Relaxed point defects in SnGeO4 (Cmmm)

Each is one defect in a periodic cell, named by the atoms that it adds and removes. Nearby atoms may have rearranged, and its site needn't be the most stable one. Unless it was free, the lattice is the bulk crystal's, which may come from another functional.

One interstitial H atom (Ge13HO52Sn13, charge +1), loosely relaxed in r2SCAN:
79
Lattice="-6.4284 6.5445 3.0432 3.2142 3.2723 9.1296 3.2142 9.8168 0" pbc="T T T"
O -1.85 3.221 1.508
O 1.329 6.508 1.523
O -1.35 6.571 1.528
Ge -0.002 9.831 1.52
O 1.873 9.857 1.527
Ge 0.001 3.364 1.606
O -3.201 5.348 3.038
O 3.193 7.745 3.025
O -3.315 7.774 3.041
H -5.272 8.425 3.042
O 0.004 8.636 3.041
Sn -3.149 9.848 3.041
Sn 3.226 9.833 3.044
O -0.028 11.023 3.043
O -3.198 11.872 3.038
Sn 0.001 13.087 3.042
O -3.244 14.214 3.038
O 0.025 2.1 3.057
O -0.015 4.515 3.08
Sn -0.007 6.585 3.051
O -5.113 6.522 4.539
Ge 3.208 6.549 4.537
O -4.557 9.829 4.547
Ge -0.002 3.284 4.595
O 1.871 3.3 4.578
Ge -3.228 6.537 4.567
O 1.335 6.547 4.567
O -1.355 6.588 4.563
O -1.867 9.798 4.586
Ge 0.011 9.827 4.574
O 1.879 9.846 4.556
Ge -3.217 13.052 4.575
O -1.343 13.095 4.562
O 1.339 13.087 4.562
O 3.201 7.783 6.05
O -0.023 4.488 6.095
Sn -0.004 6.551 6.089
O -3.25 7.743 6.081
O 0.025 8.616 6.094
Sn -3.227 9.801 6.094
Sn 3.207 9.853 6.085
O -0.001 11.02 6.09
O -3.215 11.874 6.082
O 3.218 11.904 6.103
Sn -0.001 13.092 6.083
O -0.001 15.162 6.082
Ge 3.213 6.634 7.525
O 1.365 6.495 7.621
O -1.341 6.564 7.606
O -1.88 9.799 7.607
Ge -0.005 9.817 7.608
O 1.874 9.822 7.616
O 4.545 9.778 7.607
O -1.349 13.105 7.596
O 1.329 13.075 7.614
Ge 3.198 13.106 7.618
O 5.08 13.127 7.606
O -1.879 16.361 7.611
Ge -0.006 16.366 7.604
O 3.387 5.267 9.129
Sn -0.006 6.553 9.126
O 3.187 7.714 9.133
O 0.01 8.613 9.135
Sn -3.21 9.832 9.132
Sn 3.208 9.821 9.132
O -0.033 11.011 9.134
O -3.194 11.913 9.12
O 3.251 11.894 9.132
Sn 6.368 12.923 9.127
Sn -0.022 13.075 9.121
O 3.204 14.3 9.131
O 0.008 15.148 9.119
O -0.014 17.559 9.135
Ge -0.016 9.813 10.648
O 1.342 13.066 10.625
Ge -0.005 16.325 10.626
O 1.877 16.37 10.65
O -1.9 9.794 10.672
O -1.346 13.103 10.669

One interstitial H atom (Ge13HO52Sn13, charge -1), loosely relaxed in r2SCAN:
79
Lattice="-6.4284 6.5445 3.0432 3.2142 3.2723 9.1296 3.2142 9.8168 0" pbc="T T T"
O -1.892 3.261 1.504
Ge -0.003 3.275 1.47
O 1.351 6.425 1.546
O 1.886 9.843 1.541
O -1.366 6.383 1.555
Ge -0.007 9.782 1.629
O 0.011 2.066 2.925
O -0.004 4.463 3.01
Sn -0.004 6.546 3.039
Sn -6.423 6.552 3.047
O -3.194 7.744 3.046
O 3.198 7.738 3.024
Sn -3.224 9.82 3.05
Sn 3.215 9.824 3.046
O -3.215 11.896 3.042
Sn -0.022 13.089 3.032
O -3.244 14.295 3.04
O -3.257 5.336 3.052
O -0.047 8.597 3.15
O 0.016 11.012 3.086
Ge -0.004 3.237 4.451
O 1.896 3.322 4.537
O 1.859 9.68 4.546
O 1.31 13.152 4.518
O -5.084 6.536 4.563
Ge -3.214 6.533 4.564
O -1.339 6.522 4.567
O 1.341 6.512 4.562
O -4.546 9.839 4.558
O -1.877 9.83 4.578
Ge 0.003 9.79 4.614
Ge -3.221 13.078 4.568
O -1.349 13.085 4.562
O 3.167 11.749 5.628
O -0.008 4.438 6.05
Sn 0.002 6.516 6.079
O -3.217 7.745 6.088
O 3.204 7.743 6.084
O -0.01 8.592 6.124
Sn -3.204 9.821 6.087
Sn 3.211 9.819 6.058
O 0.023 11.008 6.096
O -3.176 11.884 6.093
Sn 0.012 13.087 6.071
O 0.018 15.157 6.07
O 1.946 3.423 7.604
O -1.342 6.52 7.603
O 1.334 6.508 7.6
Ge 3.218 6.537 7.583
O -1.859 9.819 7.612
Ge 0.013 9.802 7.628
O 1.886 9.822 7.61
O 4.535 9.808 7.609
H 3.378 11.74 7.621
Ge -3.203 13.092 7.596
O -1.329 13.1 7.603
O 1.312 13.139 7.602
Ge 3.217 13.195 7.6
O -1.858 16.243 7.578
Ge -0.007 16.346 7.6
O 3.241 5.353 9.11
Sn -0.008 6.519 9.123
O 3.202 7.743 9.098
O -0.008 8.594 9.12
Sn -3.207 9.827 9.121
O 0.029 11.01 9.147
O -3.185 11.898 9.108
Sn 0.017 13.089 9.135
O 0 15.166 9.136
O -0.026 17.566 9.118
Sn 3.203 9.818 9.161
O 3.207 14.255 9.155
O 3.132 11.738 9.597
O -1.857 9.807 10.647
O -1.338 13.089 10.643
Ge -0.02 16.359 10.65
O 1.861 16.368 10.642
Ge 0.001 9.794 10.661
O 1.313 13.184 10.691

One interstitial Na atom (Ge13NaO52Sn13, charge +1), loosely relaxed in r2SCAN:
79
Lattice="-6.4284 6.5445 3.0432 3.2142 3.2723 9.1296 3.2142 9.8168 0" pbc="T T T"
O -1.866 3.251 1.523
Ge 0.003 3.291 1.521
O 1.303 6.539 1.508
O -1.361 6.588 1.521
Ge -0.007 9.828 1.522
O 1.864 9.851 1.509
O -0.057 4.493 3.046
Sn -0.023 6.557 3.037
O -3.267 7.758 3.03
O 0.043 8.623 3.042
Sn -3.267 9.831 3.026
O -3.251 14.307 3.034
O -0.002 2.094 3.064
O -3.193 5.357 3.058
Sn -6.386 6.552 3.062
O 3.185 7.761 3.052
Sn 3.16 9.843 3.054
O -0.005 11.023 3.059
O -3.189 11.893 3.052
Sn 0.039 13.098 3.058
O 1.897 3.373 4.529
O -1.913 9.738 4.515
Ge -0.061 9.793 4.548
Ge -3.266 13.116 4.546
O -1.388 13.172 4.504
Ge 0.047 3.321 4.552
O -5.094 6.544 4.601
O 1.315 6.523 4.556
Ge 3.169 6.516 4.566
Ge -3.219 6.6 4.558
O -1.345 6.599 4.564
O -4.564 9.866 4.58
O 1.886 9.876 4.646
O 1.316 13.047 4.648
O -0.009 4.482 6.088
Sn -0.007 6.555 6.086
O 3.155 7.698 6.092
O -3.22 7.785 6.089
O -0.003 8.628 6.085
Sn 3.416 9.675 6.085
Sn -3.18 9.848 6.078
O -0.33 11.036 6.081
Na 1.6 11.461 6.089
O -3.192 11.913 6.069
O 3.53 11.892 6.092
Sn -0.213 13.252 6.087
O 0.047 15.229 6.081
O 1.886 9.877 7.526
O 1.315 13.05 7.527
O -1.837 16.317 7.545
O 1.332 6.512 7.608
Ge 3.207 6.511 7.616
O -1.327 6.587 7.617
O -1.909 9.737 7.645
Ge -0.06 9.788 7.622
Ge 3.263 13.134 7.624
Ge 0.033 16.412 7.607
O 1.901 3.372 7.66
O 4.59 9.757 7.669
O -1.39 13.156 7.67
O 3.254 5.352 9.144
Sn 0.01 6.552 9.137
O 3.181 7.754 9.117
O 0.045 8.617 9.128
Sn -3.26 9.807 9.139
Sn 3.162 9.829 9.116
O -0.01 11.016 9.109
O -3.22 11.871 9.128
O 3.206 11.904 9.114
Sn 0.041 13.084 9.119
O 3.159 14.303 9.132
O 0.015 15.166 9.121
O -0.035 17.559 9.147
O -1.877 9.79 10.637
O -1.347 13.112 10.616
Ge -0.016 9.82 10.653
O 1.336 13.075 10.664
Ge 0.04 16.356 10.669
O 1.899 16.388 10.666

One interstitial P atom (Ge13O52PSn13, charge +1), loosely relaxed in r2SCAN:
79
Lattice="-6.4284 6.5445 3.0432 3.2142 3.2723 9.1296 3.2142 9.8168 0" pbc="T T T"
Ge 0.009 3.228 1.496
O -1.86 3.28 1.55
O 1.332 6.412 1.515
O -1.34 6.53 1.473
O 1.902 9.886 1.533
Ge 0.002 9.832 1.617
O 0.027 2.054 3.004
O -0.013 4.465 3.007
O -3.181 5.35 3.049
Sn -0.03 6.539 3.001
O -3.218 7.74 3.046
O 3.178 7.725 3.011
O -3.302 14.246 3.031
O 0.019 8.615 3.09
Sn -3.185 9.798 3.052
Sn 3.204 9.797 3.059
O -0.019 11.027 3.084
O -3.131 11.846 3.059
Sn 0.019 13.098 3.055
Sn -3.146 16.311 3.082
Ge 0.004 3.283 4.469
O 1.33 6.54 4.503
Ge 3.168 6.506 4.542
O -1.337 6.619 4.547
O -4.548 9.78 4.548
O -1.382 13.133 4.512
O 1.908 3.329 4.557
O -5.054 6.522 4.602
Ge -3.191 6.535 4.57
O -1.863 9.78 4.584
Ge 0.009 9.826 4.583
O 1.879 9.799 4.594
Ge -3.245 13.058 4.557
O 1.318 13.058 4.594
O 3.368 11.836 5.832
O -0.061 4.611 5.9
Sn 0.042 6.663 6.025
Sn -0.143 13.078 6.049
O -3.155 7.711 6.14
O 3.13 7.672 6.085
O 0.002 8.649 6.119
Sn 3.246 9.736 6.1
Sn -3.219 9.799 6.078
O -0.001 11.033 6.09
O -3.19 11.865 6.067
O 0.02 15.133 6.066
O -1.252 6.189 7.598
O 1.299 6.459 7.605
Ge 3.182 6.482 7.608
O 4.627 9.396 7.587
O -1.845 9.813 7.577
O 1.871 9.773 7.608
Ge 0.014 9.869 7.612
P 3.719 12.032 7.613
O 5.175 12.855 7.599
O -1.426 13.074 7.616
O 1.106 13.134 7.605
Ge 2.676 13.964 7.607
O -1.869 16.227 7.601
Ge -0.022 16.293 7.598
O 3.174 5.278 9.111
O 3.143 7.678 9.122
O -0.027 8.655 9.109
Sn 3.263 9.744 9.094
Sn -3.142 9.77 9.093
O -0.012 11.027 9.132
O -3.251 11.828 9.147
O 0.076 15.11 9.116
O 0.031 17.5 9.082
Sn 0.039 6.667 9.18
Sn -0.138 13.07 9.175
O 3.142 14.433 9.317
O 3.368 11.847 9.389
O 1.317 13.052 10.631
O -1.855 9.788 10.655
Ge 0.016 9.837 10.67
O -1.386 13.04 10.71
Ge 0.032 16.279 10.654
O 1.881 16.455 10.672

One interstitial P atom (Ge13O52PSn13, charge +3), loosely relaxed in r2SCAN:
79
Lattice="-6.4284 6.5445 3.0432 3.2142 3.2723 9.1296 3.2142 9.8168 0" pbc="T T T"
Ge 0.014 3.187 1.492
O 1.325 6.496 1.495
O -1.335 6.575 1.468
O 1.845 9.795 1.485
O -1.847 3.286 1.571
Ge -0.01 9.954 1.668
O 0.014 4.507 2.948
O -0.003 2.06 3.037
Sn -0.023 6.597 2.991
O 3.199 7.715 3.015
Sn -3.167 9.79 3.046
O -3.189 11.84 3.03
O -3.178 5.366 3.071
O -3.226 7.742 3.054
O 0.016 8.666 3.06
Sn 3.155 9.788 3.055
O -0.013 11.077 3.126
Sn 0.025 13.136 3.077
O -3.235 14.242 3.051
Sn -3.081 16.272 3.101
Ge -0.01 3.404 4.409
Ge 3.174 6.472 4.515
O 1.34 6.568 4.485
O -1.32 6.657 4.544
O -4.556 9.74 4.535
O -1.369 13.09 4.531
O 1.843 3.214 4.598
O -5.057 6.544 4.648
Ge -3.175 6.552 4.591
O -1.873 9.796 4.595
O 1.862 9.826 4.596
Ge -0.014 9.855 4.606
O 1.364 13.029 4.62
Ge -3.242 13.056 4.551
O -0.069 4.628 5.84
Sn 0.074 6.693 6.006
O 3.149 7.593 6.096
O 0.015 8.664 6.125
Sn 3.199 9.6 6.078
Sn -3.262 9.781 6.08
O 0.029 11.04 6.106
O -3.236 11.841 6.056
Sn -0.133 13.075 6.064
O 0.035 15.129 6.085
O -3.144 7.705 6.152
O 3.359 11.695 6.253
O -1.845 9.828 7.54
O -1.231 6.164 7.606
O 1.288 6.392 7.608
Ge 3.183 6.377 7.598
O 1.892 9.731 7.617
O 4.59 9.701 7.58
Ge 0.027 9.888 7.615
P 3.731 12.353 7.598
O 5.237 12.751 7.592
O -1.424 13.041 7.616
O 1.14 13.114 7.615
Ge 2.576 14.173 7.604
O -1.913 16.274 7.605
Ge -0.079 16.296 7.602
O 3.369 11.695 8.943
O 3.153 5.217 9.118
O 3.154 7.596 9.097
O -0.025 8.67 9.108
Sn 3.24 9.598 9.118
Sn -3.088 9.736 9.072
O -0.01 11.028 9.129
O -3.277 11.768 9.13
O 0.022 15.108 9.128
O 0.092 17.491 9.056
Sn 0.063 6.696 9.207
Sn -0.134 13.06 9.168
O 3.131 14.441 9.369
O 1.362 12.999 10.607
O -1.841 9.791 10.652
Ge 0.025 9.856 10.676
O -1.378 13.025 10.707
Ge 0.037 16.297 10.652
O 1.892 16.451 10.68

One interstitial Cl atom (ClGe13O52Sn13, charge -1), loosely relaxed in r2SCAN:
79
Lattice="-6.4284 6.5445 3.0432 3.2142 3.2723 9.1296 3.2142 9.8168 0" pbc="T T T"
Sn 3.197 9.829 0.025
O -1.887 3.339 1.522
Ge 0 3.296 1.472
O -1.375 6.548 1.545
O 1.311 6.533 1.494
Ge 0.009 9.82 1.644
O 1.892 9.816 1.576
O -0.004 2.077 2.881
O -0.042 4.477 3.009
O -3.227 5.361 3.047
Sn 0.011 6.531 3.032
O 3.152 7.736 3.036
O -3.246 7.764 3.048
O 0.004 8.602 3.098
Sn -3.237 9.849 3.055
Sn 3.255 9.847 3.076
O 0.014 11.023 3.109
O -3.211 11.915 3.076
Sn 0.031 13.105 3.075
O -3.219 14.314 3.065
Ge 0.101 3.202 4.454
O 1.941 3.653 4.472
O -1.877 9.771 4.542
O -5.085 6.531 4.564
O 1.336 6.514 4.57
Ge -3.216 6.558 4.56
O -1.334 6.568 4.551
O -4.541 9.835 4.574
Ge 0.005 9.783 4.607
O 1.885 9.774 4.593
O 1.394 13.031 4.583
Ge -3.217 13.115 4.58
O -1.309 13.139 4.588
O 3.959 11.559 5.262
Sn 3.343 9.722 6.032
O -3.162 11.903 6.043
O 0.095 15.181 6.01
O 0.021 4.391 6.119
Sn -0.014 6.486 6.082
O 3.23 7.681 6.081
O -3.277 7.753 6.127
O -0.071 8.562 6.082
Sn -3.157 9.827 6.08
O -0.139 10.978 6.095
Sn 0.033 13.132 6.121
Cl 2.167 11.647 6.941
O -1.793 15.891 7.524
O 1.299 6.485 7.626
Ge 3.183 6.526 7.604
O -1.342 6.551 7.626
O 1.823 9.332 7.641
Ge -0.022 9.747 7.624
Ge -3.213 13.046 7.593
O -1.334 13.032 7.616
Ge 0.005 16.321 7.622
O -1.888 9.786 7.652
O 4.524 9.886 7.658
O 5.021 13.05 7.654
Ge 3.181 13.323 7.813
O 1.24 13.692 7.755
O 3.188 5.34 9.114
O 3.245 7.738 9.124
Sn -3.325 9.79 9.118
Sn 3.126 9.85 9.126
O 0.066 11.031 9.112
O 0.028 17.559 9.136
Sn -0.031 6.622 9.167
O -0.1 8.635 9.195
O -3.221 11.864 9.156
Sn -0.036 13.123 9.178
O 3.196 11.959 9.307
O 3.28 14.388 9.291
O -0.077 15.203 9.257
O -1.931 9.849 10.644
Ge -0.047 9.842 10.672
O -1.362 13.064 10.677
O 1.328 13.131 10.699
Ge -0.006 16.39 10.699
O 1.872 16.374 10.706

One interstitial Cl atom (ClGe13O52Sn13, charge +1), loosely relaxed in r2SCAN:
79
Lattice="-6.4284 6.5445 3.0432 3.2142 3.2723 9.1296 3.2142 9.8168 0" pbc="T T T"
O -1.876 3.333 1.535
Ge 0.003 3.282 1.462
O -1.358 6.58 1.535
O 1.313 6.565 1.508
Ge -0.013 9.823 1.639
O 1.872 9.82 1.558
O 0.01 2.108 2.955
O -0.004 4.54 2.956
Sn -0.006 6.595 3.042
O -3.243 14.291 3.048
O -3.217 5.362 3.057
O 3.172 7.724 3.052
O -3.228 7.763 3.066
O 0.013 8.635 3.112
Sn -3.224 9.838 3.066
Sn 3.207 9.836 3.064
O 0.036 11.035 3.116
O -3.241 11.903 3.055
Sn 0.014 13.11 3.064
Sn -3.208 16.333 3.076
Ge 0.054 3.391 4.379
O 1.912 3.427 4.505
O -5.09 6.524 4.591
O 1.324 6.486 4.566
Ge -3.218 6.553 4.572
O -1.337 6.552 4.57
O -4.547 9.816 4.571
O -1.859 9.819 4.565
Ge 0.008 9.824 4.623
O 1.902 9.787 4.637
Ge -3.234 13.104 4.569
O -1.342 13.111 4.568
O 1.378 13.124 4.575
O 3.644 11.659 5.462
O -3.204 11.864 6.044
O 0.033 4.441 6.119
Sn -0.012 6.531 6.095
O 3.187 7.535 6.091
O -3.24 7.737 6.119
O -0.027 8.603 6.102
Sn 3.299 9.454 6.08
Sn -3.175 9.796 6.075
O -0.029 11.033 6.133
Sn -0.042 13.145 6.106
O 0.055 15.172 6.072
Cl 2.477 11.794 6.583
Ge 3.182 6.433 7.635
O -1.336 6.517 7.639
O 1.305 6.48 7.635
O 1.863 9.537 7.621
O -1.875 9.797 7.624
Ge -0.015 9.796 7.632
O 4.518 9.871 7.608
Ge -3.236 12.972 7.57
O -1.371 13.056 7.623
O 5.058 13.068 7.644
O -1.844 16.115 7.573
Ge 0.011 16.332 7.619
O 1.267 13.324 7.725
Ge 3.261 13.39 7.863
O 3.184 5.302 9.141
O 3.22 7.725 9.107
Sn -3.238 9.778 9.13
Sn 3.175 9.847 9.136
O 0.045 11.029 9.122
O -3.23 11.799 9.146
O -0.024 17.552 9.12
Sn -0.013 6.653 9.171
O -0.051 8.658 9.172
O 3.176 11.976 9.24
Sn -0.065 13.088 9.184
O -0.052 15.167 9.196
O 3.237 14.422 9.316
O -1.897 9.822 10.664
Ge -0.019 9.848 10.685
O -1.373 13.043 10.692
O 1.322 13.127 10.695
Ge -0.002 16.363 10.676
O 1.864 16.397 10.688

One interstitial Cl atom (ClGe13O52Sn13, atomic moments summing to 0.8 μB), loosely relaxed in r2SCAN:
79
Lattice="-6.4284 6.5445 3.0432 3.2142 3.2723 9.1296 3.2142 9.8168 0" pbc="T T T"
Sn 3.206 9.811 0.024
O -1.878 3.33 1.533
Ge 0.007 3.286 1.48
O 1.313 6.547 1.502
O -1.368 6.557 1.545
Ge -0.005 9.825 1.634
O 1.877 9.814 1.558
O 0.013 2.086 2.938
O -0.025 4.506 2.994
Sn 0.004 6.562 3.037
O 3.164 7.729 3.044
O -3.226 5.362 3.052
O -3.236 7.765 3.055
O 0.009 8.618 3.098
Sn -3.234 9.845 3.058
Sn 3.218 9.832 3.057
O 0.027 11.03 3.109
O -3.223 11.91 3.066
Sn 0.016 13.108 3.068
O -3.227 14.305 3.054
Ge 0.061 3.307 4.434
O 1.934 3.531 4.482
O -1.866 9.796 4.545
O -5.091 6.532 4.574
O 1.332 6.5 4.569
Ge -3.219 6.558 4.565
O -1.337 6.559 4.561
O -4.54 9.823 4.577
Ge 0.007 9.803 4.608
O 1.895 9.78 4.609
Ge -3.225 13.108 4.573
O -1.326 13.127 4.581
O 1.378 13.076 4.579
O 3.851 11.65 5.397
O -3.182 11.884 6.044
O 0.066 15.181 6.037
O 0.025 4.413 6.111
Sn -0.012 6.509 6.088
O 3.218 7.611 6.083
O -3.254 7.747 6.122
O -0.054 8.581 6.085
Sn 3.318 9.584 6.062
Sn -3.153 9.812 6.076
O -0.099 11.001 6.113
Sn 0 13.139 6.117
Cl 2.293 11.669 6.788
O -1.824 16.029 7.541
O -1.336 6.534 7.632
O 1.307 6.482 7.627
Ge 3.186 6.482 7.623
O 1.838 9.384 7.644
O -1.878 9.794 7.642
Ge -0.017 9.762 7.626
O 4.522 9.875 7.641
Ge -3.223 13.009 7.581
O -1.351 13.048 7.619
O 5.036 13.063 7.647
Ge 0.014 16.323 7.618
O 1.248 13.58 7.742
Ge 3.205 13.337 7.824
O 3.189 5.322 9.133
O 3.241 7.726 9.124
Sn -3.28 9.791 9.126
Sn 3.148 9.844 9.137
O 0.078 11.033 9.103
O -3.227 11.836 9.15
O -0.004 17.56 9.121
Sn -0.015 6.629 9.167
O -0.082 8.642 9.189
Sn -0.044 13.111 9.177
O -0.081 15.194 9.226
O 3.17 11.963 9.272
O 3.266 14.397 9.293
O -1.913 9.846 10.651
Ge -0.032 9.845 10.677
O -1.365 13.049 10.679
O 1.323 13.136 10.697
Ge -0.006 16.38 10.686
O 1.866 16.384 10.691

One interstitial Co atom (CoGe13O52Sn13, charge +3), loosely relaxed in r2SCAN:
79
Lattice="-6.4284 6.5445 3.0432 3.2142 3.2723 9.1296 3.2142 9.8168 0" pbc="T T T"
O -1.871 3.223 1.537
Ge -0.014 3.297 1.506
O 1.297 6.528 1.514
O -1.353 6.613 1.508
Ge -0.005 9.826 1.521
O 1.865 9.88 1.513
Sn -0.031 6.558 3.036
O -3.265 7.758 3.03
Sn -3.272 9.837 3.023
O -3.18 11.894 3.045
O -3.257 14.303 3.042
O 0.018 2.111 3.065
O -0.105 4.494 3.059
O -3.143 5.331 3.087
Sn -6.38 6.543 3.06
O 3.172 7.783 3.081
O 0.087 8.626 3.058
Sn 3.164 9.878 3.052
O -0.023 11.012 3.059
Sn 0.029 13.069 3.062
Ge 0.069 3.348 4.535
O -1.924 9.777 4.538
Ge -0.097 9.768 4.531
Ge -3.285 13.118 4.541
O -1.393 13.166 4.498
O 1.895 3.342 4.57
O 1.304 6.484 4.553
Ge 3.148 6.495 4.563
Ge -3.211 6.618 4.555
O -1.34 6.636 4.568
O -4.589 9.903 4.565
O -1.872 16.342 4.604
O 1.866 10.077 4.755
O 1.339 12.85 4.758
O -0.031 4.467 6.09
Sn -0.006 6.554 6.086
O 3.1 7.676 6.088
O -3.232 7.791 6.089
O 0.019 8.642 6.082
Sn 3.491 9.599 6.078
Sn -3.236 9.843 6.07
O -0.177 11.068 6.079
Co 1.604 11.462 6.086
O -3.175 11.918 6.068
O 3.385 11.856 6.093
Sn -0.282 13.324 6.093
O 0.104 15.248 6.086
O 1.868 10.075 7.413
O 1.338 12.848 7.42
O -1.827 16.325 7.523
O 1.913 3.334 7.634
O 1.329 6.471 7.603
Ge 3.2 6.488 7.619
O -1.314 6.623 7.621
O -1.905 9.769 7.603
Ge -0.079 9.758 7.638
Ge 3.301 13.155 7.64
Ge 0.057 16.43 7.61
O 4.597 9.762 7.677
O -1.395 13.148 7.69
O 3.254 5.35 9.144
Sn 0.023 6.55 9.136
O 3.132 7.778 9.085
O 0.095 8.615 9.114
Sn -3.201 9.808 9.148
Sn 3.174 9.856 9.114
O -0.027 10.997 9.106
O -3.205 11.861 9.127
O 3.228 11.913 9.113
Sn 0.038 13.046 9.124
O 3.117 14.299 9.114
O 0.029 15.143 9.092
O -0.048 17.552 9.149
O -1.355 13.129 10.613
O -1.848 9.749 10.65
Ge 0.005 9.813 10.667
O 1.34 13.045 10.658
Ge 0.062 16.352 10.675
O 1.909 16.397 10.659

One interstitial Co atom (CoGe13O52Sn13, charge +1, atomic moments summing to 2 μB), loosely relaxed in r2SCAN:
79
Lattice="-6.4284 6.5445 3.0432 3.2142 3.2723 9.1296 3.2142 9.8168 0" pbc="T T T"
O -1.863 3.247 1.534
Ge 0.005 3.278 1.518
O 1.319 6.534 1.519
O -1.35 6.57 1.528
Ge 0 9.817 1.53
O 1.876 9.841 1.525
O -0.025 4.493 3.038
Sn -0.012 6.545 3.044
O -3.247 7.753 3.042
O 0.026 8.601 3.038
Sn -3.252 9.825 3.034
O -3.234 14.293 3.048
O 0.022 2.091 3.062
O -3.187 5.339 3.071
Sn -6.388 6.536 3.069
O 3.202 7.754 3.06
Sn 3.185 9.842 3.06
O -0.014 11.004 3.06
O -3.193 11.885 3.056
Sn 0.029 13.076 3.059
Ge 0.064 3.345 4.542
O -1.913 9.747 4.538
Ge -0.069 9.747 4.542
O -1.363 13.126 4.536
O 1.905 3.346 4.559
O -5.085 6.533 4.602
O 1.328 6.516 4.56
Ge 3.184 6.502 4.563
Ge -3.21 6.59 4.565
O -1.34 6.581 4.569
O -4.563 9.853 4.574
O 1.855 9.867 4.63
O 1.36 13.033 4.629
Ge -3.247 13.103 4.56
O -0.004 4.502 6.095
Sn -0.001 6.545 6.095
O 3.173 7.682 6.094
O -3.222 7.772 6.098
O 0.004 8.587 6.095
Sn 3.372 9.653 6.096
Sn -3.207 9.827 6.082
O -0.226 10.971 6.09
Co 1.608 11.452 6.095
O -3.188 11.891 6.077
O 3.442 11.935 6.1
Sn -0.156 13.253 6.095
O 0.042 15.224 6.097
O 1.34 6.508 7.621
Ge 3.21 6.499 7.627
O -1.327 6.573 7.63
O -1.904 9.744 7.631
Ge -0.063 9.743 7.647
O 1.855 9.872 7.561
O 1.36 13.038 7.56
Ge 3.284 13.159 7.647
O -1.849 16.335 7.579
Ge 0.031 16.404 7.629
O 1.914 3.342 7.652
O 4.578 9.779 7.656
O -1.365 13.115 7.654
O 3.248 5.336 9.149
Sn 0.013 6.545 9.147
O 3.188 7.75 9.119
Sn 3.185 9.83 9.132
O -0.021 10.998 9.128
O -3.205 11.862 9.135
O 3.23 11.902 9.13
Sn 0.03 13.063 9.13
O 0.012 15.152 9.13
O 0.027 8.596 9.152
Sn -3.219 9.807 9.151
O 3.189 14.306 9.151
O -0.026 17.559 9.157
O -1.344 13.101 10.632
O -1.864 9.781 10.659
Ge -0.003 9.812 10.672
O 1.339 13.065 10.664
Ge 0.035 16.347 10.674
O 1.897 16.372 10.671

One interstitial Co atom (CoGe13O52Sn13, charge +2, atomic moments summing to 2.9 μB), loosely relaxed in r2SCAN:
79
Lattice="-6.4284 6.5445 3.0432 3.2142 3.2723 9.1296 3.2142 9.8168 0" pbc="T T T"
O -1.867 3.234 1.529
Ge -0.004 3.289 1.507
O 1.304 6.53 1.51
O -1.357 6.602 1.514
Ge -0.005 9.826 1.522
O 1.867 9.865 1.514
O -0.067 4.499 3.04
Sn -0.026 6.558 3.033
O -3.266 7.764 3.03
O 0.057 8.619 3.042
Sn -3.262 9.837 3.023
O -3.182 11.894 3.049
O -3.257 14.302 3.037
O 0.013 2.105 3.065
O -3.168 5.35 3.07
Sn -6.389 6.544 3.06
O 3.183 7.764 3.061
Sn 3.168 9.857 3.054
O -0.016 11.013 3.06
Sn 0.032 13.085 3.055
Ge 0.057 3.355 4.529
O -1.914 9.755 4.53
Ge -0.076 9.765 4.53
Ge -3.271 13.114 4.546
O -1.386 13.169 4.506
O 1.894 3.353 4.553
O -5.09 6.53 4.6
O 1.311 6.5 4.552
Ge 3.162 6.499 4.56
Ge -3.215 6.616 4.554
O -1.342 6.622 4.565
O -4.574 9.883 4.568
O 1.878 9.924 4.67
O 1.327 12.998 4.672
O -0.021 4.479 6.087
Sn -0.005 6.555 6.087
O 3.131 7.672 6.089
O -3.232 7.792 6.09
O 0.012 8.629 6.085
Sn 3.44 9.617 6.08
Sn -3.213 9.843 6.073
O -0.238 11.051 6.074
Co 1.602 11.462 6.087
O -3.183 11.909 6.068
O 3.442 11.873 6.098
Sn -0.235 13.308 6.091
O 0.074 15.254 6.085
O 1.878 9.926 7.501
O 1.326 13.001 7.503
O -1.834 16.322 7.543
O 1.904 3.353 7.642
O 1.331 6.486 7.607
Ge 3.205 6.492 7.619
O -1.321 6.609 7.621
O -1.903 9.755 7.62
Ge -0.067 9.752 7.643
Ge 3.28 13.16 7.642
Ge 0.043 16.427 7.614
O 4.59 9.757 7.668
O -1.389 13.149 7.673
O 3.256 5.345 9.143
Sn 0.017 6.55 9.139
O 3.158 7.759 9.102
O 0.058 8.609 9.134
Sn -3.224 9.811 9.144
Sn 3.172 9.839 9.119
O -0.023 11.003 9.106
O -3.206 11.861 9.126
O 3.221 11.912 9.112
Sn 0.037 13.068 9.122
O 3.148 14.306 9.131
O 0.022 15.161 9.112
O -0.041 17.562 9.149
O -1.863 9.77 10.648
O -1.349 13.123 10.617
Ge -0.005 9.821 10.665
O 1.339 13.059 10.659
Ge 0.047 16.354 10.67
O 1.9 16.395 10.662
